Relaxed structures from a DFT study of an ordered monolayer of the alkyne C14H26 (R-C≡CH → RCC* + ½ H2, R = dodecyl) on bare Cu(100)

They can include metastable forms, forms that only their symmetry keeps from distorting, and reference structures, such as a clean host or a free molecule. Many lattices were held, and may come from another functional. Learned potentials proposed many of the starting structures, and made any amorphous part.

A slab (28 C, 24 Cu and 50 H atoms), relaxed in rev-vdW-DF2 with the first 12 atoms held:
102
Lattice="5.035 0 0 0 7.5525 0 0 0 42" pbc="T T F"
Cu 1.259 1.259 1
Cu 3.776 1.259 1
Cu 1.259 3.776 1
Cu 3.776 3.776 1
Cu 1.259 6.294 1
Cu 3.776 6.294 1
Cu 0 0 2.78
Cu 2.518 0 2.78
Cu 0 2.518 2.78
Cu 2.518 2.518 2.78
Cu 0 5.035 2.78
Cu 2.518 5.035 2.78
Cu 1.232 1.232 4.64
Cu 3.765 1.229 4.604
Cu 1.253 3.76 4.638
Cu 3.778 3.802 4.639
Cu 1.262 6.321 4.598
Cu 3.808 6.314 4.613
Cu 2.448 2.527 6.417
Cu 4.998 2.538 6.437
Cu 2.574 5.021 6.425
Cu 0.013 5.019 6.464
Cu 2.519 7.524 6.508
Cu 5.015 0.065 6.743
C 1.472 6.187 7.576
C 3.809 1.283 7.703
C 0.383 6.155 8.269
C 3.073 2.048 8.402
H 2.439 3.891 9.169
H 1.333 2.555 9.462
C 2.411 2.82 9.457
H 3.668 6.284 9.474
C 4.747 6.068 9.58
H 4.83 5.022 9.944
H 0.229 0.506 10.238
H 1.443 6.83 10.64
C 0.353 7.022 10.604
H 4.094 2.828 10.825
C 3.002 2.651 10.865
H 2.864 1.607 11.203
H 2.492 4.657 11.482
H 1.263 3.448 11.88
C 2.358 3.621 11.855
C 4.791 6.884 12.003
H 3.695 7.047 11.956
H 4.931 5.846 12.366
H 0.242 1.343 12.63
C 0.372 0.309 13.005
H 1.466 0.138 13.055
H 4.02 3.66 13.237
C 2.921 3.518 13.271
H 2.755 2.495 13.662
H 2.475 5.558 13.838
C 2.314 4.537 14.236
H 1.215 4.395 14.277
C 4.816 0.207 14.411
H 3.719 0.359 14.358
H 4.964 6.734 14.802
H 0.242 2.241 14.992
C 0.381 1.216 15.391
H 1.478 1.059 15.452
C 2.889 4.447 15.649
H 3.989 4.576 15.603
H 2.717 3.43 16.051
H 2.473 6.495 16.212
C 2.302 5.477 16.614
H 3.722 1.29 16.733
H 1.202 5.348 16.662
C 4.818 1.137 16.795
H 4.961 0.115 17.198
H 0.235 3.176 17.37
H 1.475 2 17.832
C 0.379 2.153 17.771
C 2.882 5.387 18.025
H 3.982 5.518 17.977
H 2.713 4.369 18.427
H 2.463 7.435 18.589
H 1.192 6.286 19.034
C 2.293 6.416 18.99
H 3.719 2.225 19.112
C 4.815 2.068 19.174
H 4.953 1.042 19.567
H 0.229 4.099 19.776
H 1.475 2.921 20.214
C 0.378 3.071 20.16
C 2.865 6.327 20.405
H 3.965 6.458 20.364
H 2.694 5.31 20.806
H 2.451 0.82 20.963
H 1.171 7.233 21.391
C 2.271 7.358 21.365
H 3.727 3.128 21.511
C 4.821 2.965 21.566
H 4.956 1.932 21.938
H 0.27 4.991 22.214
C 0.404 3.951 22.556
H 1.488 3.773 22.666
C 2.831 7.258 22.783
H 3.926 7.392 22.787
H 2.618 6.271 23.225
H 2.399 0.472 23.446
H 4.983 3.866 23.555

A slab (28 C, 24 Cu and 50 H atoms), relaxed in rev-vdW-DF2 with the first 12 atoms held:
102
Lattice="2.5175 7.5525 0 -5.035 0 0 0 0 42" pbc="T T F"
Cu -3.776 1.259 1
Cu -1.259 1.259 1
Cu -1.259 3.776 1
Cu 1.259 3.776 1
Cu -1.259 6.294 1
Cu 1.259 6.294 1
Cu -2.518 0 2.78
Cu 0 0 2.78
Cu -2.518 2.518 2.78
Cu 0 2.518 2.78
Cu -2.517 5.035 2.78
Cu 0 5.035 2.78
Cu -3.774 1.23 4.611
Cu -1.265 1.255 4.594
Cu -3.774 3.775 4.603
Cu -1.255 6.303 4.649
Cu 1.262 6.31 4.619
Cu -1.263 3.783 4.699
Cu -0.015 2.517 6.448
Cu -2.489 2.549 6.459
Cu -2.484 5.016 6.509
Cu -0.036 4.994 6.482
Cu 0 0.023 6.579
Cu 0.007 7.541 6.556
C -3.931 1.338 7.619
C 1.339 6.359 7.567
C 1.06 5.289 8.235
C -2.835 1.45 8.277
H -1.007 1.046 9.25
C -1.961 1.567 9.454
H 0.795 3.552 9.45
C 0.838 4.651 9.547
H -1.687 2.634 9.57
H -0.169 4.969 9.887
H -2.199 4.568 10.389
H -2.967 6.155 10.513
C -3.16 5.069 10.605
H -0.322 7.539 10.665
C -2.572 1.056 10.769
H -3.514 1.597 10.977
H -0.692 0.622 11.748
C -1.582 1.26 11.916
H -1.211 2.304 11.88
C 1.417 4.745 12.027
H 1.117 3.68 12.094
H 0.505 5.332 12.252
H -1.683 4.372 12.926
H -2.176 6.071 12.944
C -2.554 5.038 13.085
C -2.142 0.996 13.313
H -0.005 7.51 13.38
H -3.015 1.655 13.49
H -0.647 2.24 14.248
H -0.258 0.516 14.263
C -1.091 1.234 14.397
C -3.058 4.883 14.52
H -3.483 3.867 14.656
H 1.139 5.586 14.691
H -1.156 4.387 15.429
H -1.515 6.118 15.397
C -1.973 5.123 15.57
C -1.616 1.136 15.829
H -2.063 0.136 15.997
H -2.438 1.865 15.971
H -4.747 0.643 16.73
H -0.057 2.375 16.666
C -0.521 1.388 16.865
C -2.481 5.049 17.009
H -2.948 4.059 17.186
H 1.747 5.794 17.153
H -0.584 4.529 17.918
H -0.905 6.266 17.854
C -1.383 5.285 18.048
C -1.006 1.349 18.313
H -1.473 0.365 18.52
H -1.807 2.101 18.456
H 0.586 2.581 19.104
H -4.123 0.845 19.177
C 0.115 1.601 19.321
C -1.891 5.249 19.489
H -2.695 6.001 19.612
H -2.363 4.266 19.688
H -0.322 6.484 20.324
H 0.004 4.749 20.416
C -0.799 5.504 20.528
C -0.349 1.577 20.777
H -1.145 2.333 20.923
H -0.819 0.597 20.996
H -3.453 1.084 21.611
H -3.798 2.815 21.563
C -4.254 1.828 21.775
C -1.318 5.488 21.967
H -2.136 6.226 22.064
H -1.776 4.502 22.176
H 0.21 6.781 22.834
H 0.586 5.045 22.939
C -0.232 5.783 23.001
C 0.319 1.776 23.231
H -0.467 2.525 23.427
H -0.099 0.785 23.478
H -3.886 1.97 23.93
H -0.628 5.761 24.028

A slab (24 Cu atoms), relaxed in rev-vdW-DF2 with the first 12 atoms held:
24
Lattice="2.5175 7.5525 0 -5.035 0 0 0 0 42" pbc="T T F"
Cu -3.776 1.259 1
Cu -1.259 1.259 1
Cu -1.259 3.776 1
Cu 1.259 3.776 1
Cu -1.259 6.294 1
Cu 1.259 6.294 1
Cu -2.518 0 2.78
Cu 0 0 2.78
Cu -2.518 2.518 2.78
Cu 0 2.518 2.78
Cu -2.517 5.035 2.78
Cu 0 5.035 2.78
Cu -3.775 1.262 4.635
Cu -1.258 1.26 4.633
Cu -3.775 3.779 4.632
Cu -1.257 3.777 4.634
Cu -1.26 6.295 4.634
Cu 1.258 6.296 4.633
Cu -5.031 -0.001 6.426
Cu -2.514 0 6.425
Cu -2.521 2.517 6.426
Cu -0.002 2.519 6.427
Cu -2.522 5.033 6.426
Cu -0.003 5.037 6.429

A slab (28 C, 24 Cu and 50 H atoms), relaxed in rev-vdW-DF2 with the first 12 atoms held:
102
Lattice="2.5175 7.5525 0 -5.035 0 0 0 0 42" pbc="T T F"
Cu -3.776 1.259 1
Cu -1.259 1.259 1
Cu -1.259 3.776 1
Cu 1.259 3.776 1
Cu -1.259 6.294 1
Cu 1.259 6.294 1
Cu -2.518 0 2.78
Cu 0 0 2.78
Cu -2.518 2.518 2.78
Cu 0 2.518 2.78
Cu -2.517 5.035 2.78
Cu 0 5.035 2.78
Cu -1.256 1.262 4.592
Cu -1.257 3.794 4.619
Cu -1.282 6.286 4.605
Cu 1.261 6.257 4.614
Cu -3.775 1.266 4.696
Cu -3.76 3.783 4.654
Cu -2.561 0.006 6.433
Cu -0.005 0.017 6.454
Cu -2.526 2.484 6.492
Cu 0.066 2.477 6.499
Cu -0.02 5.039 6.505
Cu -2.503 5.041 6.684
C -1.194 3.81 7.57
C 1.094 6.49 7.575
C -1.229 2.682 8.204
C 1.838 5.981 8.48
H -1.63 0.899 9.298
C -1.3 1.937 9.48
H -4.271 1.316 9.687
H -0.826 5.031 9.798
H -3.259 4.511 9.948
C -2.926 5.566 9.859
H -2.076 2.418 10.109
C 0.035 1.93 10.248
H 0.441 2.959 10.263
H -1.125 6.692 10.335
C -1.497 5.653 10.414
H 1.438 6.152 10.516
H -0.569 0.413 11.677
C -0.126 1.428 11.685
H -1.951 4.17 11.915
C -1.516 5.19 11.874
H -3.136 0.72 11.987
H 0.523 4.488 12.077
H -0.857 2.07 12.213
H -3.388 2.408 12.443
H -2.217 5.83 12.443
C -3.855 1.403 12.479
H 0.291 6.179 12.546
C -0.173 5.173 12.596
C -4.035 0.991 13.942
H -2.002 7.548 13.987
H -0.782 3.752 14.106
C -0.304 4.751 14.059
H -2.023 0.251 14.239
H -3.322 4.007 14.304
H 0.296 1.688 14.435
H -0.998 5.438 14.578
C -2.726 0.951 14.729
H -2.24 1.946 14.681
C 1.024 4.709 14.81
H 1.51 5.703 14.752
C -2.903 0.55 16.194
H -0.882 7.113 16.247
H 0.378 3.316 16.333
C 0.871 4.307 16.276
H -2.155 3.548 16.542
H 1.619 7.337 16.48
H -3.595 1.257 16.689
H 0.182 5.011 16.78
H -1.091 1.483 16.923
C -1.59 0.494 16.974
C -2.843 4.257 17.04
H -2.349 5.247 16.982
C -1.768 0.095 18.439
C -3.012 3.859 18.506
H 0.247 6.662 18.489
H -3.508 2.87 18.559
H -2.284 6.875 18.722
H -1.008 3.095 18.786
H -2.456 0.807 18.933
H 1.332 4.566 19.001
C -0.456 0.031 19.22
H 0.045 1.018 19.176
H -1.199 4.792 19.231
C -1.698 3.804 19.282
C -1.873 3.398 20.747
H 1.376 6.189 20.719
C 1.882 7.172 20.682
H -2.381 2.416 20.788
H 0.148 2.628 21.021
H -1.132 6.403 20.965
H -1.318 0.328 21.183
H -2.553 4.11 21.247
C -1.835 7.098 21.45
H -3.862 0.532 21.491
C -0.553 3.323 21.51
H -0.062 4.309 21.552
H -0.699 2.98 22.546
H -1.985 6.757 22.486

A slab (24 Cu atoms), relaxed in rev-vdW-DF2 with the first 12 atoms held:
24
Lattice="5.035 0 0 0 7.5525 0 0 0 42" pbc="T T F"
Cu 1.259 1.259 1
Cu 3.776 1.259 1
Cu 1.259 3.776 1
Cu 3.776 3.776 1
Cu 1.259 6.294 1
Cu 3.776 6.294 1
Cu 0 0 2.78
Cu 2.518 0 2.78
Cu 0 2.518 2.78
Cu 2.518 2.518 2.78
Cu 0 5.035 2.78
Cu 2.518 5.035 2.78
Cu 1.257 1.259 4.634
Cu 3.774 1.259 4.634
Cu 1.258 3.776 4.634
Cu 3.776 3.776 4.634
Cu 1.262 6.294 4.634
Cu 3.779 6.294 4.635
Cu 0.001 0.001 6.434
Cu 2.511 2.517 6.434
Cu 5.028 2.519 6.433
Cu 0.006 5.036 6.434
Cu 2.523 5.034 6.434
Cu 2.519 7.552 6.434

A slab (28 C, 28 Cu and 50 H atoms), relaxed in rev-vdW-DF2 with the first 14 atoms held:
106
Lattice="-7.5525 2.5175 0 -2.5175 -5.035 0 0 0 42" pbc="T T F"
Cu -3.776 -3.776 1
Cu -8.811 -1.259 1
Cu -6.294 -1.259 1
Cu -3.776 -1.259 1
Cu -1.259 -1.259 1
Cu -6.294 1.259 1
Cu -3.776 1.259 1
Cu -7.553 -2.517 2.78
Cu -5.035 -2.518 2.78
Cu -2.518 -2.518 2.78
Cu -7.553 0 2.78
Cu -5.035 0 2.78
Cu -2.518 0 2.78
Cu 0 0 2.78
Cu -3.792 -3.759 4.582
Cu -8.818 -1.263 4.603
Cu -6.263 -1.268 4.594
Cu -6.304 -3.771 4.661
Cu -3.773 -1.255 4.673
Cu -1.269 -1.29 4.657
Cu -6.283 1.281 4.661
Cu -7.53 2.454 6.429
Cu -7.538 -2.464 6.491
Cu -2.507 -2.518 6.479
Cu -7.582 0.001 6.467
Cu -2.519 -0.006 6.472
Cu -5.017 0.078 6.498
Cu -5.051 -2.57 6.64
C -3.847 -3.784 7.626
C -6.463 -1.153 7.638
C -2.807 -4.125 8.286
C -5.343 -1.042 8.265
H -8.528 -2.358 9.025
H -3.394 -1.29 9.009
C -9.47 -1.926 9.411
C -4.4 -1.045 9.397
H -4.055 1.096 9.524
H -8.759 0.1 9.657
H -7.434 2.314 10.017
H -4.678 -1.877 10.075
C -4.286 0.259 10.21
C -9.136 -0.719 10.3
H -2.217 -0.062 10.707
H -5.252 0.492 10.697
H -2.505 -2.868 10.786
H -7.154 -1.374 10.839
C -3.171 0.094 11.249
C -8.089 -1.078 11.351
H -5.328 -2.849 11.71
H -3.348 -0.842 11.817
H -7.496 0.961 11.766
H -8.423 -1.971 11.917
C -5.512 -3.799 12.248
C -7.809 0.059 12.33
H -3.431 -4.254 12.638
H -6.45 -3.645 12.816
H -1.194 -2.178 12.848
H -5.798 -0.552 12.843
C -4.357 -4.068 13.218
C -6.739 -0.284 13.363
H -3.859 -2.013 13.69
H -2.042 0.024 13.764
H -6.177 1.76 13.798
H -7.043 -1.194 13.918
C -4.099 -2.951 14.229
C -6.465 0.845 14.353
H -2.044 -3.505 14.638
H -5.026 -2.741 14.796
H -4.442 0.246 14.833
H -7.402 1.103 14.886
C -2.968 -3.279 15.206
C -5.376 0.506 15.369
H -2.411 -1.239 15.674
H -3.219 -4.21 15.751
H -7.336 -2.484 15.804
H -5.665 -0.408 15.925
C -2.685 -2.166 16.216
C -5.094 1.632 16.36
H -8.199 -0.236 16.662
H -5.571 -3.968 16.81
H -3.614 -1.926 16.768
H -6.024 1.882 16.907
C -1.578 -2.515 17.212
C -3.987 1.296 17.359
H -1.021 -0.478 17.689
H -1.853 -3.443 17.75
H -5.992 -1.691 17.83
H -4.253 0.365 17.898
C -1.299 -1.406 18.227
C -6.242 -2.626 18.372
H -6.823 0.517 18.682
H -4.193 -3.162 18.804
H -2.231 -1.167 18.775
H -7.174 -2.409 18.928
C -7.751 0.762 19.23
C -5.123 -2.947 19.363
H -9.691 -2.226 19.725
H -8.033 -0.161 19.771
H -5.372 -3.88 19.902
H -4.602 -0.886 19.859
C -7.475 1.879 20.237
C -4.873 -1.825 20.37
H -0.821 -0.41 20.833
H -6.668 1.604 20.936
H -5.776 -1.623 20.97
H -4.057 -2.077 21.066

A slab (28 C, 28 Cu and 50 H atoms), relaxed in rev-vdW-DF2 with the first 14 atoms held:
106
Lattice="-7.5525 2.5175 0 -2.5175 -5.035 0 0 0 42" pbc="T T F"
Cu -3.776 -3.776 1
Cu -8.811 -1.259 1
Cu -6.294 -1.259 1
Cu -3.776 -1.259 1
Cu -1.259 -1.259 1
Cu -6.294 1.259 1
Cu -3.776 1.259 1
Cu -7.553 -2.517 2.78
Cu -5.035 -2.518 2.78
Cu -2.518 -2.518 2.78
Cu -7.553 0 2.78
Cu -5.035 0 2.78
Cu -2.518 0 2.78
Cu 0 0 2.78
Cu -8.826 -1.254 4.579
Cu -6.306 -1.267 4.601
Cu -3.75 -1.267 4.598
Cu -1.263 -1.244 4.65
Cu -6.281 -3.754 4.676
Cu -3.784 -3.767 4.672
Cu -6.294 1.232 4.654
Cu -7.563 -0.002 6.431
Cu -7.505 -2.575 6.48
Cu -5.023 -2.476 6.503
Cu -5.079 -0.002 6.457
Cu -2.498 0.067 6.526
Cu -7.56 2.496 6.458
Cu -2.519 -2.558 6.636
C -8.842 -1.247 7.576
C -3.961 -1.145 7.606
C -2.855 -1.128 8.274
C -8.119 -1.91 8.394
H -1.133 -1.767 9.314
C -2.079 -1.241 9.525
H -3.619 -4.34 9.577
H -7.191 -3.34 9.663
C -7.589 -2.309 9.702
H -5.561 -1.525 9.656
H -6.793 -0.304 9.981
H -2.655 -1.889 10.217
C -6.496 -1.344 10.216
C -1.737 0.078 10.24
H -8.432 -2.316 10.423
H -2.657 0.66 10.433
H -7.713 1.612 11.344
C -1.019 -0.236 11.555
H -2.339 -3.471 11.696
C -6.275 -1.482 11.721
H -4.223 -0.789 11.8
H -5.43 0.497 11.947
H -6.008 -2.529 11.967
H -7.229 -1.28 12.248
H -1.697 -0.824 12.205
C -3.037 -4.053 12.33
C -5.199 -0.54 12.262
H -3.886 -3.377 12.551
H -9.041 -2.599 13.408
C -2.335 -4.435 13.635
C -5.076 -0.588 13.786
H -8.682 -0.125 13.798
H -3.024 0.094 13.912
H -4.225 1.389 14.034
H -4.855 -1.626 14.103
H -6.057 -0.335 14.236
H -0.514 0.013 14.266
C -1.82 -3.236 14.43
C -4.008 0.35 14.352
H -2.667 -2.562 14.669
H -7.802 -1.771 15.486
C -8.662 -1.113 15.725
C -3.91 0.296 15.877
H -7.494 0.7 15.92
H -4.361 -4.109 16.023
H -5.529 -2.785 16.145
H -3.718 -0.748 16.193
H -9.346 -1.724 16.346
H -4.889 0.571 16.316
C -5.341 -3.832 16.457
C -8.174 0.084 16.541
H -1.485 -1.781 16.784
H -6.589 -0.953 17.588
C -7.46 -0.314 17.833
C -5.255 -3.897 17.982
H -3.176 -3.313 18.145
H -6.319 1.514 18.054
H -4.316 -1.965 18.263
H -2.57 0.088 18.292
H -6.231 -3.604 18.416
H -8.136 -0.944 18.444
C -4.154 -3.016 18.574
C -6.994 0.881 18.665
H -7.866 1.519 18.912
H -5.397 -0.141 19.7
C -6.277 0.48 19.955
C -4.073 -3.084 20.101
H -7.673 -2.701 20.216
H -1.981 -2.491 20.278
H -3.913 -4.134 20.408
H -3.131 -1.142 20.426
H -5.049 -2.787 20.529
H -6.942 -0.167 20.557
C -2.967 -2.203 20.68
C -5.836 1.682 20.79
H -9.22 -2.742 21.092
H -5.308 1.371 21.705
H -2.916 -2.279 21.777

A slab (28 C, 28 Cu and 50 H atoms), relaxed in rev-vdW-DF2 with the first 14 atoms held:
106
Lattice="-7.5525 2.5175 0 -2.5175 -5.035 0 0 0 42" pbc="T T F"
Cu -3.776 -3.776 1
Cu -8.811 -1.259 1
Cu -6.294 -1.259 1
Cu -3.776 -1.259 1
Cu -1.259 -1.259 1
Cu -6.294 1.259 1
Cu -3.776 1.259 1
Cu -7.553 -2.517 2.78
Cu -5.035 -2.518 2.78
Cu -2.518 -2.518 2.78
Cu -7.553 0 2.78
Cu -5.035 0 2.78
Cu -2.518 0 2.78
Cu 0 0 2.78
Cu -1.244 -1.253 4.595
Cu -8.798 -1.235 4.649
Cu -3.805 -1.241 4.59
Cu -6.277 1.247 4.589
Cu -3.789 -3.793 4.656
Cu -6.292 -1.274 4.651
Cu -3.791 1.249 4.69
Cu -2.582 -4.979 6.449
Cu -2.454 -2.513 6.431
Cu -7.525 0.004 6.444
Cu -5.037 -2.559 6.475
Cu -7.551 -2.504 6.483
Cu -2.543 -0.021 6.476
Cu -5.062 0.008 6.813
C -3.536 -1.333 7.59
C -6.326 1.242 7.626
C -4.607 -1.446 8.308
C -6.842 2.172 8.339
H -5.738 -2.812 9.442
H -1.829 0.268 9.427
H -2.156 -3.627 9.484
C -9.734 -2.21 9.601
C -5.212 -1.848 9.597
H -7.049 -0.697 9.588
H -1.134 -1.22 10.072
C -1.053 -0.119 10.114
H -4.381 -2.049 10.302
C -6.193 -0.877 10.263
H -8.976 -2.478 10.364
H -5.704 0.104 10.417
H -7.09 -2.465 11.412
H -3.454 0.428 11.473
C -1.288 0.367 11.542
H -3.676 -3.569 11.588
C -6.653 -1.462 11.597
H -8.535 -0.392 11.732
H -2.787 -1.102 12.063
C -2.657 -0.002 12.11
H -5.769 -1.641 12.238
H -0.503 -0.053 12.201
C -7.663 -0.621 12.373
H -7.211 0.355 12.638
H -8.566 -2.312 13.366
H -5.24 -3.467 13.599
C -8.132 -1.33 13.643
H -5.002 0.502 13.572
C -2.837 0.467 13.555
H -2.479 -2.822 13.825
H -4.294 -1.026 14.123
C -4.176 0.075 14.175
H -2.017 0.052 14.173
H -7.255 -1.557 14.278
C -1.605 -3.066 14.461
H -1.17 -2.094 14.77
H -2.509 -4.798 15.386
C -4.322 0.525 15.629
C -2.074 -3.827 15.7
H -6.74 -3.407 15.685
H -6.486 0.525 15.683
H -3.978 -2.819 15.922
H -5.745 -0.997 16.206
H -3.483 0.112 16.223
H -8.749 -1.56 16.327
C -5.644 0.105 16.269
C -3.097 -3.068 16.544
H -2.662 -2.099 16.862
H -1.471 0.222 17.461
C -5.779 0.537 17.729
C -3.547 -3.847 17.779
H -7.943 0.513 17.792
H -5.687 1.639 17.795
H -5.449 -2.846 18.046
H -7.185 -1.002 18.308
H -4.933 0.123 18.311
H -2.659 -4.106 18.388
C -7.095 0.101 18.373
C -4.553 -3.094 18.649
H -4.115 -2.123 18.958
H -2.901 0.195 19.581
C -7.23 0.53 19.835
C -4.979 -3.873 19.894
H -1.857 -2.05 19.918
H -7.154 1.632 19.898
H -6.891 -2.866 20.193
H -6.375 0.131 20.412
H -4.081 -4.125 20.489
H -8.619 -1.032 20.462
C -8.542 0.069 20.47
C -5.978 -3.109 20.762
H -5.544 -2.159 21.119
H -1.076 -2.115 21.516
H -6.28 -3.693 21.646

A slab (28 Cu atoms), relaxed in rev-vdW-DF2 with the first 14 atoms held:
28
Lattice="-7.5525 2.5175 0 -2.5175 -5.035 0 0 0 42" pbc="T T F"
Cu -3.776 -3.776 1
Cu -8.811 -1.259 1
Cu -6.294 -1.259 1
Cu -3.776 -1.259 1
Cu -1.259 -1.259 1
Cu -6.294 1.259 1
Cu -3.776 1.259 1
Cu -7.553 -2.517 2.78
Cu -5.035 -2.518 2.78
Cu -2.518 -2.518 2.78
Cu -7.553 0 2.78
Cu -5.035 0 2.78
Cu -2.518 0 2.78
Cu 0 0 2.78
Cu -3.776 -3.776 4.638
Cu -8.812 -1.259 4.637
Cu -6.294 -1.258 4.636
Cu -3.776 -1.259 4.639
Cu -1.259 -1.259 4.638
Cu -6.294 1.258 4.637
Cu -3.777 1.259 4.638
Cu -7.554 -2.515 6.439
Cu -5.036 -2.516 6.437
Cu -2.518 -2.519 6.439
Cu -7.551 -0.002 6.439
Cu -5.036 0 6.438
Cu -2.517 0 6.44
Cu -0.001 -0.003 6.441

A slab (14 C, 16 Cu and 25 H atoms), relaxed in rev-vdW-DF2 with the first 8 atoms held:
55
Lattice="5.035 0 0 0 5.035 0 0 0 42" pbc="T T F"
Cu 1.259 1.259 1
Cu 3.776 1.259 1
Cu 1.259 3.776 1
Cu 3.776 3.776 1
Cu 0 0 2.78
Cu 2.518 0 2.78
Cu 0 2.518 2.78
Cu 2.518 2.518 2.78
Cu 1.26 1.263 4.578
Cu 3.776 1.26 4.624
Cu 1.258 3.769 4.595
Cu 3.777 3.778 4.706
Cu 2.536 2.535 6.484
Cu 5.008 2.527 6.477
Cu 0.005 5.027 6.476
Cu 2.526 5.03 6.479
C 1.266 1.098 7.579
C 1.264 2.23 8.205
H 3.121 4.042 9.069
H 0.607 3.969 9.209
C 1.22 3.074 9.418
C 2.599 3.545 9.91
H 0.706 2.507 10.22
H 3.215 2.668 10.188
H 1.827 0.33 10.765
H 4.332 0.518 10.776
C 2.462 4.514 11.083
C 3.794 0.015 11.604
H 1.916 4.023 11.913
H 4.439 4.207 11.919
H 2.979 1.833 12.457
H 0.464 2.035 12.508
C 3.622 0.988 12.773
C 4.94 1.533 13.323
H 3.069 0.482 13.589
H 0.545 0.69 13.648
H 4.112 3.352 14.158
H 1.591 3.562 14.23
C 4.752 2.51 14.484
C 1.031 3.056 15.042
H 4.191 2.007 15.297
H 1.672 2.213 15.365
H 0.201 4.87 15.881
H 2.717 0.042 15.957
C 0.841 4.027 16.207
C 2.153 4.571 16.767
H 0.281 3.522 17.018
H 2.791 3.727 17.094
H 1.337 1.356 17.604
H 3.869 1.548 17.709
C 1.965 0.508 17.933
C 3.287 1.031 18.49
H 1.397 0.003 18.736
H 3.911 0.205 18.868
H 3.131 1.742 19.317

A slab (14 C, 16 Cu and 25 H atoms), relaxed in rev-vdW-DF2 with the first 8 atoms held:
55
Lattice="2.5175 5.035 0 -5.035 0 0 0 0 42" pbc="T T F"
Cu -3.776 1.259 1
Cu -1.259 1.259 1
Cu -1.259 3.776 1
Cu 1.259 3.776 1
Cu -2.518 0 2.78
Cu 0 0 2.78
Cu -2.518 2.518 2.78
Cu 0 2.518 2.78
Cu -1.259 1.248 4.556
Cu -3.778 1.262 4.652
Cu 1.262 3.737 4.672
Cu -1.258 3.813 4.65
Cu -2.491 2.523 6.492
Cu -0.009 2.527 6.487
Cu -2.501 5.008 6.491
Cu -0.025 5.024 6.479
C -1.216 1.384 7.609
C -1.288 0.264 8.24
H 0.636 3.467 9.115
H -1.864 3.638 9.162
C 1.16 4.398 9.405
C -2.499 4.02 9.983
H 0.542 4.882 10.187
H -2.003 4.927 10.378
H -3.156 2.076 10.637
H -0.66 2.098 10.873
C -2.637 2.955 11.071
C -1.307 2.503 11.675
H -3.297 3.329 11.879
H -0.77 3.382 12.087
H -2.028 0.581 12.366
H -4.55 0.567 12.635
C -1.487 1.458 12.778
C -0.181 0.982 13.416
H -2.147 1.87 13.565
H 0.358 1.852 13.842
H 1.568 4.105 14.082
H -0.964 4.045 14.386
C 2.115 4.969 14.51
C -1.63 4.47 15.162
H -1.067 0.354 15.288
H -3.598 0.297 15.591
H -2.418 2.566 15.821
H 0.088 2.509 16.147
C -1.871 3.426 16.254
C -0.59 2.922 16.919
H -2.541 3.851 17.026
H -0.049 3.778 17.369
H -1.384 1.01 17.542
H -3.899 0.935 17.907
C -0.84 1.862 17.994
C 0.443 1.359 18.653
H -1.516 2.278 18.764
H 0.974 2.181 19.163
H 0.237 0.577 19.403

A slab (16 Cu atoms), relaxed in rev-vdW-DF2 with the first 8 atoms held:
16
Lattice="2.5175 5.035 0 -5.035 0 0 0 0 42" pbc="T T F"
Cu -3.776 1.259 1
Cu -1.259 1.259 1
Cu -1.259 3.776 1
Cu 1.259 3.776 1
Cu -2.518 0 2.78
Cu 0 0 2.78
Cu -2.518 2.518 2.78
Cu 0 2.518 2.78
Cu -3.774 1.259 4.639
Cu -1.257 1.261 4.639
Cu -1.259 3.777 4.638
Cu 1.259 3.778 4.638
Cu -2.519 0 6.434
Cu -0.003 0 6.433
Cu -2.516 2.52 6.434
Cu 0.004 2.517 6.434

A slab (14 C, 16 Cu and 25 H atoms), relaxed in rev-vdW-DF2 with the first 8 atoms held:
55
Lattice="5.035 0 0 0 5.035 0 0 0 42" pbc="T T F"
Cu 1.259 1.259 1
Cu 3.776 1.259 1
Cu 1.259 3.776 1
Cu 3.776 3.776 1
Cu 0 0 2.78
Cu 2.518 0 2.78
Cu 0 2.518 2.78
Cu 2.518 2.518 2.78
Cu 1.262 1.26 4.623
Cu 1.264 3.775 4.575
Cu 3.771 3.776 4.595
Cu 3.781 1.259 4.703
Cu 2.53 0.03 6.473
Cu 2.536 2.497 6.481
Cu 5.032 2.51 6.477
Cu 5.03 5.032 6.474
C 1.105 3.774 7.572
C 2.243 3.77 8.188
H 4.094 1.936 9.021
H 3.971 4.446 9.2
C 3.089 3.811 9.4
C 3.588 2.435 9.87
H 2.726 1.797 10.141
H 2.513 4.3 10.211
H 0.612 0.741 10.707
H 0.355 3.239 10.729
C 4.558 2.578 11.04
C 0.096 1.255 11.543
H 4.307 0.583 11.851
H 4.056 3.098 11.881
H 1.891 2.111 12.393
H 2.168 4.638 12.46
C 1.064 1.448 12.711
C 1.643 0.15 13.268
H 0.543 1.99 13.525
H 0.821 4.521 13.595
H 3.429 1.047 14.098
H 3.728 3.58 14.206
C 2.608 0.383 14.43
C 3.197 4.133 15.007
H 2.084 0.938 15.234
H 2.378 3.466 15.338
H 4.966 0.024 15.839
H 0.277 2.569 15.957
C 4.154 4.384 16.171
C 4.76 3.109 16.753
H 3.618 4.93 16.972
H 3.951 2.426 17.074
H 1.476 4.044 17.609
H 1.829 1.535 17.74
C 0.664 3.367 17.932
C 1.26 2.084 18.509
H 0.112 3.911 18.721
H 0.468 1.409 18.875
H 1.942 2.291 19.348

A slab (16 Cu atoms), relaxed in rev-vdW-DF2 with the first 8 atoms held:
16
Lattice="5.035 0 0 0 5.035 0 0 0 42" pbc="T T F"
Cu 1.259 1.259 1
Cu 3.776 1.259 1
Cu 1.259 3.776 1
Cu 3.776 3.776 1
Cu 0 0 2.78
Cu 2.518 0 2.78
Cu 0 2.518 2.78
Cu 2.518 2.518 2.78
Cu 1.259 1.259 4.633
Cu 3.776 1.259 4.633
Cu 1.259 3.776 4.633
Cu 3.776 3.776 4.633
Cu 2.518 0.002 6.427
Cu 2.517 2.519 6.427
Cu 5.034 2.516 6.427
Cu 0 5.033 6.427
